Relaxed structures from a DFT study of interstitial C in ZrO2 (P21/c)

They can include metastable forms, forms that only their symmetry keeps from distorting, and reference structures, such as a clean host or a free molecule. Many lattices were held, and may come from another functional. Learned potentials proposed many of the starting structures, and made any amorphous part.

A supercell with the defect (1 C, 48 O and 24 Zr atoms, charge +4), relaxed in r2SCAN:
73
Lattice="-6.0151 5.2249 5.2704 -6.0151 -5.2249 5.2704 3.43 0 10.5114" pbc="T T T"
O -3.392 0.848 3.262
Zr -1.718 -0.198 3.846
Zr -4.528 2.35 4.062
Zr -4.827 -2.666 4.331
O -3.112 -1.475 4.673
O -1.069 1.262 5.16
O -5.606 4.025 5.292
O -5.876 -1.252 5.443
O -0.632 -1.299 5.372
O -3.806 -3.652 5.855
O -3.843 1.659 5.959
Zr -6.939 2.842 6.186
Zr -2.197 -2.395 6.35
Zr -2.19 2.847 6.389
Zr -5.022 0.199 6.79
Zr 0.05 0.215 6.798
O -3.472 -1.045 7.233
O -6.611 1.354 7.705
O -6.69 -3.885 7.816
O -1.521 1.33 7.768
O -6.267 3.947 7.934
O -6.227 -1.334 8.046
O -1.059 -1.33 8.014
O -9.267 1.557 8.395
O -4.255 -4.205 8.592
O -4.297 0.946 8.64
O 0.86 0.955 8.637
Zr -7.652 -0.243 9.022
Zr -2.656 -0.239 9.015
Zr 2.523 -0.178 8.981
Zr -5.509 -2.835 9.44
Zr -5.53 2.4 9.389
O -8.953 -1.639 9.724
O -3.846 -1.672 9.841
O -3.908 3.588 9.769
O -1.991 1.249 10.404
O -7.117 1.28 10.355
O -6.625 -1.274 10.661
O -1.464 -1.318 10.672
O -4.702 -3.608 11.276
O 0.379 1.596 11.281
O -4.79 1.656 11.267
Zr -3.158 2.793 11.613
Zr -3.088 -2.417 11.664
Zr -0.965 0.236 12.001
Zr -5.992 0.21 12.062
Zr -11.088 0.286 12.077
O -9.454 -0.957 12.412
O -4.313 -0.945 12.434
O -4.302 4.251 12.46
O 0.695 -1.686 12.637
O -7.529 1.348 13.029
O -2.389 1.325 13
O -2.297 -3.938 13.096
O -1.916 3.858 13.238
O -7.082 -1.333 13.288
O -1.968 -1.328 13.293
O -5.187 0.992 13.995
Zr -8.652 -0.22 14.241
Zr -3.571 -0.222 14.268
Zr -6.434 2.465 14.624
Zr -6.419 -2.863 14.663
O -4.774 -1.669 15.079
O -4.688 3.601 15.178
O -2.732 1.306 15.587
O -2.872 -3.899 15.728
O -7.865 1.249 15.683
O -7.573 -1.344 15.881
O -5.595 1.706 16.737
Zr -4.018 -2.41 16.945
Zr -6.992 -0.006 17.258
O -5.203 -0.844 17.71
C -5.615 2.296 17.888

A supercell with the defect (1 C, 48 O and 24 Zr atoms, charge +4), relaxed in HSE06:
73
Lattice="-6.0151 5.2249 5.2704 -6.0151 -5.2249 5.2704 3.43 0 10.5114" pbc="T T T"
O -3.391 0.848 3.256
Zr -1.716 -0.195 3.847
Zr -4.521 2.35 4.066
Zr -4.825 -2.655 4.337
O -3.105 -1.478 4.672
O -1.06 1.259 5.156
O -5.617 4.028 5.297
O -0.638 -1.297 5.374
O -5.879 -1.248 5.443
O -3.821 -3.628 5.873
O -3.843 1.66 5.955
Zr -6.939 2.84 6.185
Zr -2.2 -2.391 6.347
Zr -2.193 2.847 6.389
Zr -5.021 0.202 6.794
Zr 0.055 0.218 6.802
O -3.463 -1.029 7.229
O -6.602 1.354 7.705
O -6.682 -3.886 7.812
O -1.509 1.333 7.765
O -6.273 3.948 7.936
O -6.23 -1.339 8.047
O -1.065 -1.331 8.02
O -9.28 1.556 8.394
O -4.26 -4.216 8.595
O -4.297 0.947 8.633
O 0.861 0.957 8.631
Zr -7.644 -0.256 9.024
Zr -2.662 -0.238 9.01
Zr 2.522 -0.177 8.978
Zr -5.501 -2.842 9.441
Zr -5.528 2.398 9.394
O -8.952 -1.642 9.735
O -3.845 -1.674 9.839
O -3.907 3.584 9.774
O -1.984 1.25 10.399
O -7.111 1.274 10.352
O -6.632 -1.277 10.665
O -1.472 -1.314 10.676
O -4.702 -3.605 11.271
O 0.378 1.598 11.274
O -4.789 1.653 11.26
Zr -3.165 2.794 11.609
Zr -3.092 -2.414 11.659
Zr -0.972 0.245 12
Zr -5.991 0.211 12.064
Zr -11.086 0.286 12.079
O -9.452 -0.954 12.416
O -4.315 -0.945 12.439
O -4.302 4.252 12.464
O 0.7 -1.704 12.636
O -2.382 1.331 12.996
O -7.521 1.351 13.024
O -2.302 -3.943 13.086
O -1.921 3.861 13.242
O -7.09 -1.333 13.291
O -1.978 -1.326 13.295
O -5.186 0.996 13.985
Zr -8.654 -0.223 14.238
Zr -3.576 -0.219 14.263
Zr -6.432 2.466 14.624
Zr -6.415 -2.864 14.664
O -4.776 -1.663 15.086
O -4.684 3.594 15.179
O -2.727 1.311 15.585
O -2.863 -3.895 15.723
O -7.852 1.246 15.677
O -7.582 -1.343 15.886
O -5.59 1.695 16.747
Zr -4.021 -2.412 16.937
Zr -6.996 -0.013 17.262
O -5.209 -0.855 17.725
C -5.613 2.286 17.891

A supercell with the defect (1 C, 48 O and 24 Zr atoms, charge +4), relaxed in PBEsol:
73
Lattice="-6.0151 5.2249 5.2704 -6.0151 -5.2249 5.2704 3.43 0 10.5114" pbc="T T T"
O -3.395 0.841 3.266
Zr -1.712 -0.206 3.845
Zr -4.526 2.343 4.065
Zr -4.83 -2.668 4.336
O -3.105 -1.483 4.666
O -1.069 1.259 5.163
O -5.606 4.031 5.292
O -0.629 -1.297 5.374
O -5.877 -1.248 5.44
O -3.817 -3.63 5.877
O -3.847 1.673 5.967
Zr -6.937 2.842 6.182
Zr -2.195 -2.384 6.35
Zr -2.183 2.857 6.388
Zr -5.079 -4.933 6.81
Zr -5.024 0.21 6.791
Zr 0.047 0.224 6.802
O -3.462 -1.024 7.223
O -6.612 1.355 7.709
O -6.692 -3.883 7.818
O -1.52 1.335 7.77
O -6.264 3.945 7.936
O -6.223 -1.339 8.041
O -1.059 -1.332 8.014
O -9.274 1.552 8.4
O -4.264 -4.22 8.606
O -4.303 0.936 8.646
O 0.853 0.944 8.647
Zr -7.642 -0.252 9.021
Zr -2.653 -0.245 9.015
Zr 2.524 -0.185 8.979
Zr -5.512 -2.843 9.444
Zr -5.533 2.394 9.389
O -8.947 -1.647 9.723
O -3.84 -1.685 9.831
O -3.903 3.576 9.761
O -7.118 1.275 10.359
O -1.995 1.251 10.403
O -6.621 -1.274 10.659
O -1.464 -1.313 10.67
O -4.709 -3.593 11.287
O 0.371 1.608 11.286
O -4.793 1.666 11.27
Zr -3.156 2.801 11.611
Zr -3.084 -2.409 11.664
Zr -0.974 0.246 12.002
Zr -5.997 0.221 12.062
O -9.449 -0.945 12.405
O -4.309 -0.935 12.425
O -4.296 4.267 12.449
O 0.71 -1.683 12.635
O -2.391 1.331 13.001
O -7.532 1.351 13.031
O -2.3 -3.936 13.096
O -1.918 3.856 13.239
O -7.082 -1.333 13.287
O -1.967 -1.328 13.29
O -5.19 0.986 13.99
Zr -8.652 -0.226 14.24
Zr -3.571 -0.228 14.263
Zr -6.44 2.456 14.626
Zr -6.425 -2.869 14.665
O -4.771 -1.677 15.072
O -4.682 3.584 15.165
O -2.728 1.302 15.588
O -2.873 -3.902 15.729
O -7.866 1.248 15.684
O -7.575 -1.34 15.879
O -5.599 1.702 16.732
Zr -4.018 -2.402 16.941
Zr -6.997 -0.003 17.264
O -5.203 -0.843 17.712
C -5.61 2.295 17.89

A supercell with the defect (1 C, 48 O and 24 Zr atoms, charge +4), relaxed in RPBE:
73
Lattice="-6.0151 5.2249 5.2704 -6.0151 -5.2249 5.2704 3.43 0 10.5114" pbc="T T T"
O -3.385 0.857 3.256
Zr -1.718 -0.201 3.848
Zr -4.526 2.344 4.059
Zr -4.832 -2.673 4.332
O -3.127 -1.456 4.681
O -1.072 1.265 5.16
O -5.594 4.031 5.289
O -5.878 -1.253 5.445
O -0.63 -1.301 5.375
O -3.793 -3.67 5.84
O -3.832 1.646 5.953
Zr -6.934 2.849 6.184
Zr -2.2 -2.391 6.35
Zr -2.191 2.852 6.392
Zr -5.02 0.202 6.789
Zr 0.049 0.221 6.795
O -3.488 -1.066 7.245
O -6.612 1.352 7.705
O -6.695 -3.886 7.818
O -1.525 1.329 7.765
O -6.262 3.949 7.938
O -6.223 -1.335 8.047
O -1.057 -1.327 8.014
O -9.262 1.548 8.405
O -4.238 -4.182 8.579
O -4.282 0.963 8.631
O 0.874 0.974 8.626
Zr -7.652 -0.246 9.026
Zr -2.655 -0.244 9.019
Zr 2.524 -0.182 8.983
Zr -5.509 -2.84 9.438
Zr -5.53 2.396 9.384
O -8.961 -1.63 9.728
O -3.924 3.609 9.779
O -3.861 -1.654 9.853
O -7.12 1.281 10.355
O -1.997 1.252 10.401
O -6.621 -1.277 10.664
O -1.461 -1.318 10.67
O -4.683 -3.632 11.263
O -4.778 1.639 11.258
O 0.391 1.578 11.273
Zr -3.161 2.797 11.616
Zr -3.088 -2.414 11.667
Zr -0.966 0.24 11.996
Zr -5.994 0.214 12.06
Zr -11.089 0.294 12.076
O -9.468 -0.971 12.419
O -4.327 -0.963 12.442
O -4.319 4.234 12.473
O 0.695 -1.68 12.634
O -7.534 1.348 13.026
O -2.396 1.325 12.999
O -2.299 -3.937 13.097
O -1.917 3.857 13.239
O -7.08 -1.331 13.291
O -1.965 -1.326 13.293
O -5.176 1.007 13.988
Zr -8.653 -0.222 14.245
Zr -3.572 -0.227 14.269
Zr -6.434 2.463 14.62
Zr -6.42 -2.868 14.66
O -4.789 -1.655 15.087
O -4.696 3.616 15.187
O -2.735 1.306 15.586
O -2.879 -3.901 15.73
O -7.867 1.251 15.68
O -7.573 -1.346 15.881
O -5.581 1.69 16.73
Zr -4.022 -2.406 16.949
Zr -6.996 -0.006 17.259
O -5.21 -0.853 17.714
C -5.607 2.29 17.888
